Relaxed structures: amorphous Hf50Lu28La22 oxide

A learned potential made each cell by melting and quenching, and DFT then relaxed it at 0 K.

A cell of the glass, with its volume free (Hf18La8Lu10O63), relaxed in r2SCAN+rVV10:
99
Lattice="11.1184 0 0 0 11.1184 0 0 0 11.1184" pbc="T T T"
O 1.802 8.47 0
Hf 9.256 5.377 0.124
O 10.8 3.884 0.218
O 1.146 1.092 0.643
La 8.407 1.899 0.642
O 3.595 2.833 0.809
O 10.967 6.378 0.842
O 3.54 10.283 0.834
O 7.483 10.801 0.814
Hf 1.513 3.055 0.88
O 3.855 6.901 0.961
O 9.608 8.669 1.112
Lu 5.991 7.087 1.331
O 6.57 2.475 1.791
Hf 2.779 8.651 1.797
O 8.937 4.802 2.047
Hf 8.574 9.894 2.195
O 9.516 0.563 2.345
O 1.913 4.55 2.298
Lu 4.5 1.836 2.495
Lu 0.558 0.437 2.597
O 0.049 3.01 2.624
Hf 11.038 5.248 2.58
O 7.107 8.379 2.695
O 5.917 5.605 2.863
O 1.67 7.13 2.999
O 1.524 9.666 2.997
O 2.415 1.725 3.14
O 4.345 8.256 3.075
O 5.292 0.052 3.322
Lu 7.135 3.933 3.283
La 3.586 5.778 3.344
O 10.126 6.939 3.511
O 10.181 9.741 3.814
Hf 5.707 9.355 3.977
Hf 0.379 8.214 4.113
O 5.395 2.793 4.248
Hf 1.335 3.025 4.23
O 7.669 10.325 4.244
Lu 8.103 7.039 4.281
O 0.154 1.22 4.633
O 8.384 1.971 4.599
O 0.344 4.83 4.559
O 8.177 5.055 4.818
Hf 9.473 0.175 4.942
O 3.008 4.072 4.948
Lu 6.495 1.036 5.023
O 6.269 7.834 5.37
La 9.619 3.691 5.781
O 5.502 10.271 5.892
O 0.649 7.577 6.029
O 8.813 8.17 5.966
Hf 4.48 3.223 6.124
O 5.695 4.893 6.279
O 3.427 7.107 6.318
O 0.897 2.895 6.395
Lu 1.318 0.761 6.543
O 3.529 1.368 6.538
O 2.525 10.049 6.498
O 8.047 0.132 6.576
O 10.555 10.714 6.586
Hf 7.298 9.319 6.738
La 1.73 5.136 6.892
Hf 5.277 6.717 6.883
O 6.053 2.158 6.961
Hf 1.991 8.324 7.432
Hf 4.199 10.804 7.512
O 10.589 5.086 7.629
Lu 9.886 7.148 7.577
O 8.57 2.873 7.652
O 3.619 4.032 7.72
O 7.784 6.342 7.897
O 6.038 8.315 7.921
Hf 7.425 1.248 8.25
O 6.122 10.775 8.388
O 0.203 8.612 8.516
O 8.507 9.108 8.508
O 0.765 0.642 8.624
La 6.94 4.358 8.574
Hf 10.235 10.481 8.645
O 2.179 6.721 8.669
O 3.365 9.242 8.785
O 5.26 6.162 8.935
La 10.724 2.996 9.094
O 3.687 0.64 9.312
O 9.103 0.887 9.379
Hf 7.294 7.585 9.44
La 3.976 2.91 9.688
O 9.474 7.01 9.84
O 6.451 2.009 9.858
O 1.771 3.289 9.969
Lu 3.728 7.402 9.966
O 8.618 3.865 10.125
Lu 1.936 10.76 10.362
O 10.905 10.139 10.502
O 5.833 8.419 10.656
La 5.525 10.745 10.744
Hf 10.911 8.122 10.836
O 7.31 6.171 10.995

A cell of the glass, with its volume free (Hf18La8Lu10O63), relaxed in r2SCAN+rVV10:
99
Lattice="11.1147 0 0 0 11.1147 0 0 0 11.1147" pbc="T T T"
Hf 7.997 5.8 0.005
Hf 10.389 8.581 0.017
O 3.506 4.271 0.183
O 1.002 7.267 0.541
O 0.593 10.08 0.466
O 5.82 2.391 0.686
O 8.65 1.127 0.765
La 1.696 2.964 0.825
O 3.671 6.909 0.783
O 9.478 6.894 0.831
O 4.92 10.552 0.794
O 2.71 0.701 1.297
O 6.214 6.141 1.27
O 8.286 4.348 1.355
O 9.031 9.458 1.55
Hf 7.569 2.56 1.841
O 10.822 3.575 1.755
Hf 4.808 1.039 1.974
O 10.985 1.063 2.174
O 1.851 5.136 2.195
Lu 10.614 5.645 2.182
Hf 2.264 7.258 2.226
La 4.569 4.784 2.319
Hf 1.318 10.78 2.337
O 6.945 0.328 2.538
O 2.57 9.19 2.483
O 3.606 2.58 2.641
La 7.446 7.82 2.7
Hf 9.134 11.049 2.767
O 6.17 3.092 3.305
O 8.794 2.013 3.416
Hf 10.733 2.661 3.547
O 0.705 6.98 3.556
O 9.152 6.816 3.737
O 3.353 6.656 3.82
O 10.959 10.212 3.789
O 4.602 0.391 3.866
O 2.12 0.301 4.117
O 1.528 2.998 4.189
O 10.641 4.595 4.2
O 8.456 9.768 4.219
O 6.628 5.609 4.328
O 5.922 8.629 4.329
Hf 1.802 5.064 4.407
Hf 3.295 1.968 4.615
Lu 10.519 8.247 4.68
La 3.602 9.176 4.723
Lu 6.523 10.744 4.713
O 3.715 4.21 4.754
Lu 8.738 5.143 5.134
Hf 5.772 3.871 5.202
O 10.535 1.472 5.32
Hf 0.745 0.021 5.641
O 1.474 9.13 5.703
O 4.871 2.181 5.926
Lu 6.172 7.054 5.939
O 7.525 3.452 5.996
O 1.554 5.405 6.299
O 7.564 0.463 6.424
O 4.875 10.527 6.414
O 2.13 1.316 6.456
O 10.657 7.563 6.662
O 4.204 7.705 6.719
Lu 9.051 2.011 6.76
O 8.015 6.227 6.772
O 5.552 5.121 6.914
O 9.525 4.078 7.163
O 10.991 10.366 7.297
Lu 3.424 5.687 7.355
O 6.733 8.51 7.372
Lu 5.835 1.147 7.611
Hf 1.027 8.655 7.711
Hf 4.963 9.228 7.941
La 8.656 9.812 7.881
Hf 7.536 4.672 8.006
La 10.868 5.642 8.177
O 3.14 3.677 8.345
O 2.67 9.756 8.338
Hf 2.447 1.871 8.357
O 6.624 2.92 8.536
O 9.314 1.129 8.619
O 1.874 6.883 8.617
O 6.377 10.596 8.872
O 4.128 1.302 9.177
O 10.789 8.178 9.23
O 8.907 5.259 9.444
O 4.088 5.917 9.402
Lu 4.926 3.562 9.816
O 6.425 5.292 9.816
O 1.218 1.477 9.869
O 4.683 8.68 9.896
O 9.264 10.014 10.129
O 0.902 4.669 10.209
Lu 10.245 0.779 10.415
Hf 2.287 5.986 10.456
La 3.011 10.259 10.606
Hf 5.32 6.954 10.651
O 7.205 7.83 10.83
La 7.052 10.35 11.083

A cell of the glass, with its volume free (Hf18La8Lu10O63), relaxed in r2SCAN+rVV10:
99
Lattice="11.0937 0 0 0 11.0937 0 0 0 11.0937" pbc="T T T"
O 0.092 2.702 0.034
O 7.302 3.844 0.314
O 9.7 4.792 0.427
O 0.459 7.179 0.409
O 3.836 7.626 0.412
O 8.167 9.918 0.453
O 2.508 9.759 0.914
O 4.746 1.706 1.035
O 8.901 7.359 1.145
O 6.56 6.34 1.383
Hf 7.096 8.361 1.375
O 10.65 10.282 1.457
Hf 6.573 2.298 1.573
O 8.82 1.884 1.662
O 5.443 9.545 1.725
O 1.313 1.133 1.846
La 3.057 2.911 2.131
O 1.146 4.857 2.119
Lu 10.43 6.123 2.084
Hf 3.732 8.533 2.249
Hf 8.756 10.971 2.343
O 6.817 0.56 2.542
Hf 1.35 10.27 2.551
O 3.913 6.724 2.926
O 5.781 3.329 2.995
O 7.913 9.246 3.069
O 1.84 8.337 3.208
O 3.389 10.57 3.294
O 9.606 4.503 3.527
La 5.771 5.545 3.472
La 10.875 2.517 3.647
Lu 2.092 6.063 3.735
Hf 5.525 10.714 3.784
O 3.448 4.435 3.872
O 9.523 0.674 3.954
O 10.957 6.73 4.135
O 7.77 6.681 4.335
O 5.218 8.718 4.303
O 1.966 2.324 4.429
O 0.762 10.648 4.395
O 4.674 1.025 5.017
Hf 9.349 5.76 4.99
Lu 2.564 0.429 5.229
Lu 7.439 8.632 5.231
O 7.01 10.782 5.196
La 0.783 8.609 5.581
O 5.112 5.83 5.732
La 3.913 3.405 5.77
O 2.285 6.591 6.004
O 9.523 8.769 6.075
O 10.39 2.553 6.242
Lu 4.25 7.859 6.24
La 9.495 0.274 6.25
O 8.356 4.554 6.336
O 2.844 9.609 6.437
O 10.515 5.852 6.808
O 5.927 9.125 6.868
O 0.408 10.643 7.099
La 5.636 0.413 7.158
Lu 6.544 5.363 7.181
O 7.784 7.21 7.227
O 2.989 1.209 7.319
O 5.914 3.272 7.402
Hf 9.841 3.889 7.545
O 2.767 4.103 7.687
Hf 1.533 5.804 7.795
O 7.852 0.787 7.876
Hf 9.722 7.631 7.881
O 5.085 7.056 8.235
O 0.667 7.728 8.151
Hf 2.008 10.704 8.24
Hf 6.66 8.333 8.575
O 0.297 4.475 8.77
O 8.815 9.243 8.883
O 8.642 3.291 9.037
O 4.898 1.604 9.239
Hf 3.235 2.803 9.225
O 3.342 9.557 9.176
O 6.827 5.278 9.339
O 6.223 10.181 9.334
Hf 6.416 3.112 9.387
O 2.473 6.167 9.543
O 9.291 6.79 9.625
Hf 8.059 11.049 9.672
O 2.164 1.043 9.835
O 4.722 4.054 9.903
O 0.64 9.959 9.96
O 9.797 0.829 10.241
Lu 4.737 6.193 10.185
Lu 2.071 8.212 10.361
O 6.686 7.696 10.488
O 7.19 1.534 10.622
La 4.479 10.854 10.844
Lu 0.881 4.824 10.895
Lu 10.048 8.683 10.902
Hf 9.204 2.786 10.982
O 2.541 3.526 10.959
Hf 7.964 5.831 10.951
Hf 0.566 0.699 11.053

A cell of the glass, with its volume free (Hf18La8Lu10O63), relaxed in r2SCAN+rVV10:
99
Lattice="11.0574 0 0 0 11.0574 0 0 0 11.0574" pbc="T T T"
O 2.268 1.667 0.04
Hf 5.536 1.767 0.179
Hf 0.641 6.061 0.343
Hf 2.763 3.55 0.528
O 6.735 0.195 0.574
Hf 6.944 6.723 0.619
Lu 8.643 3.745 0.686
Lu 3.797 6.901 1.005
O 10.127 2.008 1.294
O 0.324 7.88 1.253
O 10.185 5.209 1.435
O 6.889 2.736 1.499
O 2.213 5.458 1.544
O 4.366 2.605 1.718
O 3.945 11.025 1.753
O 8.436 7.336 1.871
O 5.593 7.749 2.085
O 7.259 5.169 2.204
O 2.944 8.515 2.218
O 9.345 9.987 2.171
O 1.831 3.001 2.325
La 7.964 0.829 2.48
O 4.486 5.25 2.571
Hf 3.138 1.362 3.021
Hf 5.811 3.69 2.995
Hf 4.781 9.594 3.001
Hf 11.05 2.397 3.063
Hf 9.084 5.667 3.123
Hf 1.131 7.934 3.085
O 9.308 3.613 3.255
O 1.187 0.731 3.426
Hf 8.377 8.691 3.359
O 6.757 9.995 3.4
Lu 2.487 4.67 3.715
O 10.102 7.391 3.652
Lu 5.298 6.646 4.037
O 6.64 2.162 4.055
O 9.765 1.238 4.237
O 3.953 2.879 4.232
O 1.315 6.371 4.192
O 4.143 0.129 4.32
O 1.036 9.256 4.527
O 4.405 8.528 4.642
O 7.22 7.456 4.732
O 0.873 3.321 4.759
O 6.426 4.796 4.794
O 9.324 9.356 5.049
Hf 10.815 10.757 5
O 9.116 5.451 5.245
O 3.745 5.625 5.189
La 8.444 3.039 5.422
Lu 5.203 1.742 5.769
Lu 10.522 7.363 5.835
O 1.187 0.484 6.216
La 3.081 9.781 6.177
Hf 7.386 6.047 6.298
O 7.137 1.109 6.539
Hf 0.945 2.512 6.588
La 7.561 9.718 6.726
O 9.823 0 6.903
Hf 3.832 4.961 6.97
O 3.933 0.642 7.059
O 0.582 8.912 7.135
O 10.206 2.973 7.157
O 8.67 7.294 7.166
O 2.38 3.59 7.36
O 0.411 6.225 7.367
O 4.977 3.299 7.456
O 7.733 4.402 7.507
O 5.57 6.065 7.583
O 3.011 6.412 8.04
O 5.696 8.849 8.025
Hf 0.266 10.724 8.177
La 8.412 1.564 8.542
La 9.776 5.139 8.511
O 2.977 8.934 8.453
O 1.33 1.393 8.555
Lu 3.502 1.966 8.644
Hf 1.297 7.582 8.63
O 7.882 10.404 8.818
Hf 4.486 7.564 8.903
Lu 6.139 4.47 9.177
O 10.189 0.356 9.731
O 0.716 9.403 9.717
O 10.703 6.901 9.847
O 4.578 0.485 9.935
O 6.819 2.571 9.929
O 9.599 3.256 9.896
Lu 6.222 9.924 9.993
O 4.298 3.414 10.23
Lu 0.205 2.072 10.464
O 1.152 4.179 10.52
O 7.792 5.324 10.455
O 5.236 6.189 10.465
O 2.285 7.09 10.46
O 7.504 8.301 10.67
O 4.538 8.672 10.682
La 2.755 10.079 10.881
La 9.704 9.094 11.015

A cell of the glass, with its volume free (Hf18La8Lu10O63), relaxed in r2SCAN+rVV10:
99
Lattice="11.0626 0 0 0 11.0626 0 0 0 11.0626" pbc="T T T"
La 11.024 8.407 0.023
O 8.729 9.093 0.048
O 6.706 0.03 0.227
O 4.12 0.203 0.188
Hf 4.754 6.489 0.342
O 1.681 9.903 0.409
O 10.261 1.002 0.555
O 5.771 8.568 0.764
O 0.898 6.372 0.902
O 4.462 2.705 1.219
O 6.21 5.524 1.336
O 0.492 3.722 1.374
Hf 10.269 5.396 1.417
Hf 2.583 3.649 1.499
O 3.505 7.349 1.749
O 8.496 4.499 1.786
Lu 7.714 9.278 1.957
Hf 4.236 0.9 2.158
La 0.672 11 2.201
O 8.931 7.341 2.346
O 0.563 8.502 2.45
O 2.409 1.838 2.546
Hf 4.633 8.872 2.534
Hf 1.725 6.824 2.668
O 3.197 10.343 2.91
O 5.81 10.618 2.904
O 2.581 4.903 3.038
Lu 7.414 5.982 3.11
O 9.38 10.104 3.183
O 6.359 8.005 3.287
O 10.882 5.678 3.374
O 10.465 1.832 3.79
O 4.923 1.811 3.882
Lu 10.136 7.979 4.036
O 4.038 8.237 4.315
Lu 10.205 3.789 4.495
O 0.862 10.749 4.452
O 5.713 5.662 4.606
O 1.418 7.404 4.641
O 8.23 4.606 4.65
Hf 9.736 0.28 4.782
Hf 5.895 0.25 4.905
La 2.407 1.834 4.911
O 7.795 0.849 5.013
Lu 5.743 3.552 5.019
Lu 2.365 9.403 5.041
O 8.212 7.286 5.221
Hf 5.663 7.528 5.302
La 2.342 5.443 5.744
O 9.652 9.398 5.738
O 0.962 3.459 5.76
O 3.801 3.66 5.77
O 6.285 9.511 5.784
O 3.809 0.046 5.855
O 5.742 1.658 6.421
O 9.5 3.048 6.5
Hf 8.316 5.624 6.466
O 10.925 0.624 6.588
O 4.155 7.122 6.628
O 6.795 4.166 6.834
O 10.31 5.684 6.844
Hf 7.908 9.006 6.916
O 1.423 9.15 6.945
O 6.836 7.091 7.195
Hf 0.121 2.434 7.416
Hf 10.731 9.841 7.506
La 7.726 2.107 7.635
O 8.617 10.803 7.634
Hf 4.245 1.017 7.699
O 2.23 1.754 7.91
La 5.282 5.42 8.018
O 2.881 5.42 8.058
O 9.369 8.261 8.2
La 2.669 7.851 8.417
O 8.39 5.455 8.641
O 4.569 2.82 8.844
O 3.649 10.337 8.772
O 5.849 0.578 8.891
O 0.556 3.916 8.858
Hf 10.414 5.592 8.896
O 6.808 9.229 8.866
O 10.004 1.896 9.009
Lu 2.686 3.706 9.25
O 0.63 7.057 9.238
O 0.157 10.322 9.348
Lu 7.87 7.57 9.639
O 4.38 7.851 9.889
Lu 2.097 0.172 9.997
O 6.308 6.026 10.028
La 8.658 0.051 10.069
O 7.325 3.008 10.142
Hf 5.333 9.854 10.092
Lu 5.585 1.918 10.597
O 9.786 4.245 10.61
O 1.883 2.264 10.767
Hf 10.909 2.617 10.751
Hf 7.742 4.762 10.935
O 9.291 6.472 10.86
O 3.427 4.914 11.04

A cell of the glass, with its volume free (Hf18La8Lu10O63), relaxed in r2SCAN+rVV10:
99
Lattice="11.1743 0 0 0 11.1743 0 0 0 11.1743" pbc="T T T"
O 4.539 2.308 0.108
Hf 6.962 5.241 0.106
O 0.095 5.497 0.127
Lu 1.643 7.319 0.145
O 5.866 10.957 0.154
O 6.353 7.386 0.254
O 2.595 11.075 0.454
O 2.151 3.969 0.617
O 9.1 8.585 0.551
Lu 2.576 1.922 1.007
Hf 9.188 2.14 0.986
Hf 4.137 9.975 0.954
O 9.812 0.161 1.056
Hf 6.193 1.591 1.102
O 3.455 8.049 1.072
O 7.459 3.572 1.198
O 5.185 5.189 1.217
O 8.625 6.116 1.212
Hf 10.682 9.393 1.632
O 0.224 7.505 1.918
Hf 7.603 7.902 1.851
O 10.514 3.137 2.195
Lu 10.598 5.475 2.243
O 5.83 9.051 2.335
O 4.97 0.587 2.382
Lu 4.739 6.93 2.351
O 7.735 1.455 2.46
O 1.896 1.681 3.025
O 3.286 9.917 2.97
O 8.863 8.998 3.11
O 6.804 6.693 3.176
O 0.194 10.429 3.209
O 1.043 4.85 3.529
La 7.387 4.395 3.786
La 9.046 0.335 3.93
Hf 5.147 10.27 3.852
Hf 0.511 2.829 3.956
Hf 1.946 11.018 3.969
O 9.389 5.71 4.114
O 3.779 6.414 4.206
O 9.831 2.752 4.717
Lu 8.883 7.675 4.914
O 6.679 11.107 4.972
O 3.863 0.29 5.13
O 6.05 3.01 5.085
Hf 2.201 5.481 5.067
O 4.688 8.82 5.234
O 0.706 1.045 5.293
O 1.522 3.638 5.615
O 6.531 5.768 5.604
O 1.787 9.894 5.654
O 10.43 8.838 5.897
Hf 5.44 1.391 5.977
Hf 4.971 6.936 5.993
O 9.18 11.159 6.139
La 10.162 4.544 6.31
O 7.464 8.529 6.3
O 1.039 6.418 6.408
O 3.691 5.369 6.537
Hf 11.163 10.704 6.553
Hf 3.458 9.817 6.783
O 9.311 6.63 6.871
Hf 7.412 10.448 7.091
O 5.282 10.613 7.241
O 8.318 3.799 7.304
O 4.361 2.321 7.42
O 6.848 1.335 7.49
La 1.93 2.324 7.526
La 6.098 4.172 7.455
O 3.656 7.962 7.55
Hf 10.966 7.793 7.578
O 5.843 6.617 7.944
Hf 7.768 7.347 8.041
O 0.762 9.462 8.047
O 0.086 0.803 8.112
O 2.835 0.059 8.161
Lu 2.466 6.111 8.218
O 0.011 3.684 8.273
La 9.139 2.037 8.559
O 8.672 10.917 8.583
O 6.819 9.032 8.815
O 9.445 8.236 8.878
O 2.48 4.138 9.069
La 4.877 0.679 9.235
O 0.677 6.871 9.206
O 8.077 6.023 9.642
Lu 4.996 7.869 9.616
Lu 1.317 10.846 9.748
O 5.922 4.34 9.83
O 3.402 6.479 10.099
O 4.055 9.66 10.056
O 1.387 1.845 10.315
Hf 0.695 3.789 10.259
Lu 9.792 6.89 10.542
La 8.037 10.247 10.53
O 9.993 3.014 10.581
Lu 3.95 4.433 10.744
O 7.709 1.469 10.784
O 0.598 9.217 11.098
